Relaxed surfaces of GeBe2O4 (R-3)

Miller indices refer to the conventional cell with roughly a = 12.8 Å, c = 8.4 Å. A slab's termination, or an adsorbate's site, needn't be the most stable one. Unless it was free, the lattice is the bulk crystal's, which may come from another functional.

A (21-31) slab (36 Be, 18 Ge and 72 O atoms), relaxed in r2SCAN:
126
Lattice="7.8806 0 0 -0.5743 13.4301 0 0 0 24.8513" pbc="T T F"
O 1.197 5.761 6.935
O 6.509 9.231 7.158
O 3.796 13.282 7.163
O 1.591 0.577 7.351
O 3.771 5.053 7.41
Be -0.215 8.338 7.511
O 6.6 4.384 7.571
Be 2.556 5.947 7.56
Be 4.958 12.456 7.603
O 6.364 13.005 7.62
Be 1.253 1.957 7.739
O 1.173 9.128 7.797
Ge -0.05 5.457 8.078
Ge 2.385 13.287 8.107
Be 6.392 3.069 8.232
Be 0.933 10.649 8.266
O 2.091 3.063 8.377
O 7.388 7.136 8.498
O 4.726 11.112 8.456
O 7.69 2.146 8.577
Ge 3.692 3.842 8.588
Ge 6.073 10.015 8.621
O 2.133 11.553 8.559
O 4.981 2.631 8.763
O 2.562 6.792 8.946
Ge 7.322 0.408 9.044
O -0.344 10.924 9.068
Ge 1.915 8.382 9.233
Be 3.419 10.961 9.404
O 3.207 0.747 9.641
Be 1.013 3.222 9.569
O 0.431 4.679 9.656
O 3.246 9.373 9.778
Be 4.627 1.482 9.942
O 5.852 8.835 9.945
Be 7.099 7.736 10.011
O 5.884 0.447 10.103
O 0.154 13.277 10.117
O 3.533 4.568 10.211
Be 2.99 6.086 10.376
O 0.615 8.523 10.395
Be -0.147 11.709 10.489
Be 1.962 0.801 10.695
Be 4.405 8.687 10.71
O 1.386 2.341 10.84
O 3.672 11.829 10.782
O 6.907 6.513 11.034
O 4.13 7.082 11.039
Be 0.246 5.42 11.086
Be 5.053 12.66 11.166
O 6.289 11.586 11.251
O 4.442 2.287 11.372
O 1.687 6.158 11.384
O 1.004 10.988 11.383
Be 3.989 3.846 11.595
Be 0.814 9.4 11.751
Ge 5.437 6.369 11.978
Ge 2.386 11.907 11.974
O 4.513 9.497 12.13
O 2.452 0.154 12.156
O -0.025 4.263 12.24
O 5.237 4.654 12.266
Ge 1.282 3.114 12.42
Ge 6.024 10.316 12.431
O 2.07 8.776 12.586
O 7.331 9.167 12.611
O 2.793 3.933 12.721
O 4.855 13.276 12.695
Ge 4.92 1.523 12.877
Ge 1.87 7.061 12.873
Be 6.493 4.03 13.1
Be 3.318 9.584 13.256
O 6.302 2.442 13.469
O 5.62 7.272 13.467
O 2.864 11.143 13.479
O 1.017 1.844 13.6
Be 2.253 0.77 13.685
O 3.177 6.348 13.812
O 0.399 6.918 13.817
Be 7.06 8.01 13.765
O 5.92 11.089 14.012
O 3.634 1.601 14.069
Be 2.901 4.743 14.141
Be 5.344 12.629 14.156
Be 7.453 1.721 14.363
O 6.691 4.907 14.456
Be 4.317 7.344 14.476
O 3.773 8.862 14.641
O 7.152 0.153 14.734
O 1.422 12.983 14.749
Be 0.207 5.694 14.84
O 1.455 4.596 14.906
Be 2.679 11.948 14.91
O 4.06 4.057 15.073
O 6.875 8.751 15.195
O 4.099 12.683 15.21
Be 6.293 10.208 15.283
Be 3.887 2.469 15.447
Ge 5.391 5.048 15.619
O 7.65 2.506 15.783
Ge -0.015 13.022 15.807
O 4.744 6.638 15.905
O 2.326 10.799 16.088
Ge 1.233 3.415 16.231
O 5.173 1.877 16.292
Ge 3.614 9.588 16.263
O -0.384 11.284 16.274
O 2.58 2.318 16.395
O -0.082 6.294 16.353
O 5.216 10.367 16.474
Be 6.373 2.781 16.585
Be 0.914 10.361 16.62
Ge 4.921 0.143 16.744
Ge 7.357 7.973 16.773
O 6.133 4.303 17.054
Be 6.053 11.473 17.113
O 0.942 0.425 17.231
Be 2.348 0.975 17.249
Be 7.521 5.092 17.341
Be 4.75 7.483 17.292
O 0.706 9.046 17.281
O 3.535 8.377 17.442
O 5.715 12.853 17.5
O 3.51 0.148 17.688
O 0.797 4.199 17.694
O 6.109 7.669 17.916

A (0001) slab (48 Be, 24 Ge and 96 O atoms), relaxed in r2SCAN:
168
Lattice="12.7512 0 0 6.3756 11.0428 0 0 0 26.6879" pbc="T T F"
O 13.208 1.53 6.985
O 7.472 9.882 6.985
O 17.574 10.674 6.985
Be 1.437 0.293 7.235
Be 11.779 1.098 7.235
Be 5.911 9.652 7.235
O 8.474 0.216 7.925
O 2.326 3.596 7.925
O 8.327 7.231 7.925
O 6.191 1.492 8.337
O 8.363 4.616 8.337
O 4.572 4.935 8.337
O 2.222 0.791 8.443
O 10.955 1.529 8.443
Ge 14.075 2.342 8.411
O 5.949 8.723 8.443
Ge 7.742 8.725 8.411
Ge 16.437 11.018 8.411
Be 7.666 1.341 8.577
Be 3.704 3.734 8.577
Be 7.757 5.968 8.577
Ge 5.243 1.393 9.738
Ge 8.924 3.844 9.738
Ge 4.96 5.806 9.738
Be 2.624 0.065 9.807
O 8.291 2.198 9.809
Be 11.383 2.24 9.807
O 13.032 2.4 9.818
O 4.134 2.764 9.809
O 10.702 3.695 9.769
O 6.702 6.081 9.809
O 14.699 6.092 9.828
O 10.677 6.31 9.828
O 16.952 7.42 9.769
Be 5.12 8.738 9.807
O 8.314 9.6 9.818
O 12.877 9.684 9.828
O 16.908 10.085 9.818
O 10.6 10.97 9.769
Be 11.394 5.026 10.137
Be 15.453 7.354 10.137
Be 11.407 9.705 10.137
O 2.092 0.927 11.126
O 10.902 1.348 11.126
O 6.133 8.768 11.126
O 8.55 0.068 11.201
Be 7.831 1.537 11.222
Be 13.941 2.303 11.232
Be 3.791 3.493 11.222
O 2.16 3.604 11.201
Ge 14.197 5.21 11.2
Be 7.505 6.013 11.222
Ge 10.165 7.186 11.2
O 8.417 7.371 11.201
Be 7.775 8.861 11.232
Ge 13.892 9.69 11.2
Be 16.538 10.922 11.232
O 6.176 1.382 11.271
O 8.467 4.658 11.271
O 4.484 5.003 11.271
O 12.454 4.998 11.282
O 14.947 8.287 11.282
O 10.852 8.801 11.282
Ge 2.593 0.174 12.634
Be 5.254 1.35 12.632
Ge 11.304 2.159 12.634
O 8.321 2.345 12.58
O 13.059 2.265 12.627
O 4.246 2.664 12.58
O 10.591 3.758 12.635
Be 8.955 3.875 12.632
Be 4.918 5.818 12.632
O 6.559 6.034 12.58
O 16.952 7.293 12.635
Ge 5.229 8.71 12.634
O 8.183 9.644 12.627
O 17.012 10.177 12.627
O 10.711 11.034 12.635
Be 11.587 5.068 12.678
O 14.644 6.015 12.708
O 10.638 6.396 12.708
Be 15.32 7.5 12.678
Be 11.347 9.517 12.678
O 12.971 9.675 12.708
O 12.532 5.049 13.98
Be 14.156 5.206 14.01
Be 10.182 7.223 14.01
O 14.864 8.328 13.98
O 10.858 8.708 13.98
Be 13.916 9.656 14.01
O 2.129 1.017 14.108
O 10.805 1.336 14.108
O 6.068 1.416 14.061
Ge 7.823 1.522 14.054
Be 13.873 2.331 14.056
Ge 3.782 3.507 14.054
O 14.792 3.689 14.053
O 8.491 4.546 14.061
O 4.568 5.08 14.061
Ge 7.522 6.014 14.054
O 8.55 7.431 14.053
O 6.192 8.69 14.108
Be 7.834 8.906 14.056
Be 16.547 10.848 14.056
O 14.911 10.965 14.053
O 12.951 2.299 15.417
O 14.65 5.922 15.406
O 10.555 6.437 15.406
O 8.267 9.721 15.417
O 13.048 9.726 15.406
O 17.036 10.066 15.417
O 4.216 0.077 15.487
Be 2.584 0.188 15.466
Be 5.186 1.378 15.456
Be 11.296 2.144 15.466
O 10.577 3.613 15.487
Be 8.965 3.802 15.456
Ge 11.611 5.034 15.488
Be 4.976 5.863 15.456
O 4.334 7.353 15.487
Ge 15.337 7.538 15.488
Be 5.246 8.711 15.466
Ge 11.305 9.513 15.488
O 8.224 2.333 15.562
O 4.284 2.754 15.562
O 6.619 5.956 15.562
Be 14.095 5.019 16.551
Be 10.05 7.37 16.551
Be 14.109 9.698 16.551
O 2.242 0.917 16.879
O 6.095 1.281 16.87
Be 7.744 1.441 16.881
O 10.836 1.483 16.879
Be 3.752 3.616 16.881
O 14.902 3.753 16.919
O 8.595 4.638 16.87
O 12.625 5.04 16.859
O 4.437 5.124 16.87
Be 7.631 5.986 16.881
O 8.551 7.303 16.919
O 14.825 8.414 16.859
O 6.049 8.643 16.879
O 10.803 8.632 16.859
O 14.801 11.029 16.919
Ge 13.884 2.288 16.95
Ge 7.791 8.918 16.95
Ge 16.579 10.879 16.95
Be 11.461 2.34 18.111
Be 17.745 8.756 18.111
Be 9.047 10.99 18.111
O 8.171 2.152 18.245
O 4.153 2.89 18.245
O 6.802 6.001 18.245
Ge 5.052 1.339 18.277
Ge 9.066 3.705 18.277
Ge 5.009 5.998 18.277
O 12.935 2.188 18.351
O 8.179 9.789 18.351
O 17.139 10.108 18.351
O 4.05 0.085 18.763
O 10.653 3.465 18.763
O 4.424 7.493 18.763
Be 7.348 2.583 19.453
Be 4.939 3.388 19.453
Be 6.84 5.072 19.453
O 5.919 2.151 19.703
O 7.929 4.05 19.703
O 5.279 4.841 19.703

A (01-12) slab (36 Be, 18 Ge and 72 O atoms), relaxed in r2SCAN:
126
Lattice="7.8806 0 0 0 12.7512 0 0 0 26.216" pbc="T T F"
O 7.228 12.434 6.952
Be 6.74 0.899 7.498
O 1.79 4.747 7.539
O 2.201 7.688 7.498
O 5.035 8.738 7.518
O 1.006 10.175 7.511
Be 2.456 6.095 7.634
Be 1.201 8.784 8.042
Be 5.179 10.16 8.039
O 4.138 1.985 8.204
Ge 7.867 11.363 8.188
Ge 3.805 7.923 8.34
O 3.93 10.986 8.288
O 3.857 6.152 8.363
O 6.871 1.827 8.638
O 6.971 6.483 8.687
Be 2.988 1.318 8.948
O 6.441 10.585 8.878
O 1.613 2.07 8.964
Ge 1.783 3.848 9.002
Be 6.965 5.023 8.996
O 5.588 4.303 9.059
Ge 5.361 2.587 9.241
O 0.504 12.458 9.54
Be 0.269 1.337 9.626
Be 4.333 5.269 9.582
O 0.83 8.497 9.558
O 0.294 4.385 9.778
Ge 3.593 11.32 9.924
Ge 7.355 7.482 10.017
O 3.465 8.372 10.037
O 3.378 0.321 10.086
O 3.121 4.242 10.121
Be 6.246 10.184 10.432
O 6.043 8.545 10.488
O 2.098 10.589 10.477
Be 1.999 8.969 10.561
O 5.226 2.102 10.919
O 4.84 6.187 10.868
Be 0.894 11.578 10.908
Be 4.676 7.859 11.024
O 4.892 10.876 11.042
O 7.837 1.837 11.175
Be 0.167 4.878 11.312
Be 3.954 1.157 11.352
O 0.006 6.521 11.428
O 7.506 10.66 11.36
O 2.734 2.17 11.743
Be 2.852 3.795 11.713
Be 6.495 2.543 11.846
O 6.652 4.169 11.791
O 1.708 8.481 12.111
O 1.422 4.418 12.246
O 1.366 12.448 12.249
Ge 1.242 1.44 12.302
Ge 5.348 5.242 12.26
O 4.427 0.209 12.579
O 4.478 8.186 12.607
Be 4.617 11.331 12.576
Be 0.495 7.489 12.666
O 3.976 4.284 12.792
Ge 7.304 10.166 13.027
O 7.112 8.429 13.108
O 3.204 10.698 13.108
Ge 3.012 8.96 13.189
O 6.34 2.091 13.424
O 5.889 6.167 13.637
Be 5.699 7.796 13.64
O 5.838 10.941 13.609
Be 1.941 11.638 13.55
Ge 1.193 4.935 13.914
Ge 4.968 1.134 13.956
O 1.013 1.957 13.97
O 1.07 6.679 13.967
O 0.728 10.646 14.105
O 3.664 2.206 14.425
Be 3.821 3.832 14.37
Be 7.464 2.581 14.504
O 7.582 4.206 14.473
O 2.429 12.606 14.788
Be 2.269 1.498 14.904
Be 6.362 5.219 14.864
O 2.81 8.467 14.856
O 2.479 4.539 15.041
O 5.424 8.25 15.174
Be 5.64 11.268 15.192
O 5.476 0.189 15.348
O 5.09 4.274 15.297
Be 1.541 7.549 15.308
O 0.338 8.538 15.739
Be 0.437 10.158 15.655
O 4.273 10.582 15.728
Be 4.07 8.942 15.784
O 7.195 2.134 16.095
O 6.938 6.055 16.13
O 6.851 10.755 16.179
Ge 2.961 11.645 16.199
Ge 6.723 7.806 16.292
O 2.141 1.991 16.438
Be 5.983 1.107 16.634
Be 2.166 5.039 16.59
O 1.931 6.669 16.676
O 1.606 10.63 16.658
Ge 4.955 3.788 16.975
Be 3.351 1.353 17.22
O 4.728 2.073 17.157
Ge 0.652 2.528 17.214
O 0.823 4.306 17.252
Be 7.328 5.058 17.268
O 3.875 8.542 17.338
O 3.345 12.644 17.529
O 3.445 4.548 17.578
O 6.459 0.224 17.853
O 6.386 8.141 17.928
Ge 6.511 11.204 17.876
O 6.178 4.39 18.012
Ge 2.449 7.764 18.028
Be 5.137 8.966 18.177
Be 1.234 10.342 18.174
Be 7.86 0.281 18.582
O 0.645 1.628 18.677
Be 3.576 5.477 18.718
O 1.429 8.952 18.705
O 5.281 10.388 18.698
O 0.234 11.439 18.718
O 3.088 6.693 19.264

A (3-1-21) slab (36 Be, 18 Ge and 72 O atoms), relaxed in r2SCAN:
126
Lattice="7.8806 0 0 0.5743 13.4301 0 0 0 25.6114" pbc="T T F"
O 5.035 1.614 6.972
O 2.524 5.714 7.263
Be 6.275 0.955 7.381
O 7.669 1.676 7.355
O 5.733 10.832 7.358
Be 4.716 2.913 7.521
Be 2.137 4.351 7.742
O 3.21 3.235 8.04
O 5.874 3.868 8.177
O 6.678 8.513 8.248
Be 6.748 9.993 8.25
Ge 7.407 2.961 8.439
Ge 4.578 11.356 8.439
O 1.6 12.4 8.435
O 0.809 4.174 8.591
Ge 2.977 6.632 8.64
O 3.507 8.248 8.573
O 6.687 13.314 8.619
O 4.105 13.004 8.652
Be 2.033 0.01 8.788
Be 5.644 5.108 9.104
Ge 8.029 12.434 9.349
Be 4.818 0.215 9.539
O 4.219 5.579 9.453
O 6.897 5.977 9.521
O 7.426 10.777 9.49
O 1.778 1.313 9.623
Ge 3.042 2.531 9.649
Be 0.531 5.342 9.764
O 1.627 6.508 9.833
Ge 6.657 7.724 9.756
O 4.333 10.443 9.872
O 4.571 1.737 9.981
Be 3.917 8.779 9.972
O 7.174 2.275 10.066
Be 0.469 1.375 10.703
O 5.157 7.938 10.661
Be 5.77 2.467 10.838
O 7.92 8.468 10.755
O 2.831 3.754 10.875
Be 4.007 4.905 10.905
O 5.429 12.715 10.927
O 8.404 13.248 10.897
Be 1.424 7.647 10.972
Be 7.636 10.046 10.978
O 5.477 4.092 11.062
O 2.679 8.714 11.054
O 0.392 4.583 11.222
Be 4.942 11.153 11.242
O 6.21 10.284 11.778
O 0.957 10.803 11.816
Be 1.548 3.669 11.896
O 1.062 2.112 12.038
Ge 6.754 4.818 12.053
O 3.88 6.01 12.084
Be 5.009 7.208 12.101
O 5.867 1.729 12.283
Ge 2.433 9.95 12.256
O 3.74 11.14 12.346
Be 0.723 12.345 12.277
Ge 5.381 0.046 12.438
O 6.47 6.498 12.468
O 1.222 6.956 12.467
O 7.233 12.527 13.144
O 1.985 12.985 13.143
Ge 2.499 6.007 13.174
O 2.013 4.324 13.328
Be 7.732 7.138 13.334
O 4.715 8.344 13.265
Ge 6.022 9.533 13.355
O 4.001 0.044 13.528
Be 3.446 12.276 13.511
Ge 1.127 1.235 13.558
O 6.818 3.941 13.573
Be 6.333 2.384 13.715
O 7.498 8.68 13.796
O 2.245 9.199 13.834
O 7.489 1.47 14.39
Be 3.512 8.33 14.37
O 2.404 1.962 14.549
Be 0.819 9.438 14.633
O 5.775 10.769 14.557
Be 7.031 11.836 14.639
Be 3.874 1.148 14.706
O 5.05 2.299 14.736
O 7.931 6.235 14.714
O 3.026 6.768 14.684
Be 2.111 3.587 14.773
Be 7.412 4.678 14.909
O 0.535 11.015 14.856
O 3.298 11.545 14.95
O 0.706 3.778 15.545
O 3.31 4.316 15.631
Be 4.538 10.704 15.639
O 4.122 9.04 15.739
Be 7.349 0.711 15.848
O 6.828 12.975 15.779
Ge 1.798 11.76 15.855
Ge 4.839 3.522 15.963
O 6.103 4.74 15.988
O 0.984 0.076 16.09
Be 3.062 5.839 16.073
O 1.029 8.707 16.121
O 3.662 0.474 16.158
Ge 0.426 7.049 16.262
Be 2.236 0.946 16.508
Be 5.848 6.044 16.823
O 7.072 1.88 17.02
O 1.768 6.17 16.992
O 4.35 6.479 16.96
O 4.948 11.235 17.039
Ge 5.477 12.851 16.972
Ge 0.474 3.093 17.172
O 6.855 7.083 17.177
Ge 3.877 8.127 17.173
O 2.007 2.185 17.435
Be 1.707 9.49 17.362
O 1.777 10.97 17.364
O 4.671 2.818 17.572
Be 5.744 1.702 17.87
Be 3.165 3.14 18.091
Be 1.605 5.099 18.231
O 5.357 0.339 18.348
O 0.212 4.377 18.256
O 2.722 8.652 18.253
O 2.846 4.439 18.639
